Relaxed crystal structures

ZrO2 (Pca21), relaxed in PBEsol:
{"group": "Pca2_1", "cell": {"a": 5.257, "b": 5.05, "c": 5.071}, "sites": [["Zr", "4a", 0.0313, 0.2328, 0], ["O", "4a", 0.1329, 0.43, 0.3613], ["O", "4a", 0.2319, 0.9619, 0.7527]]}
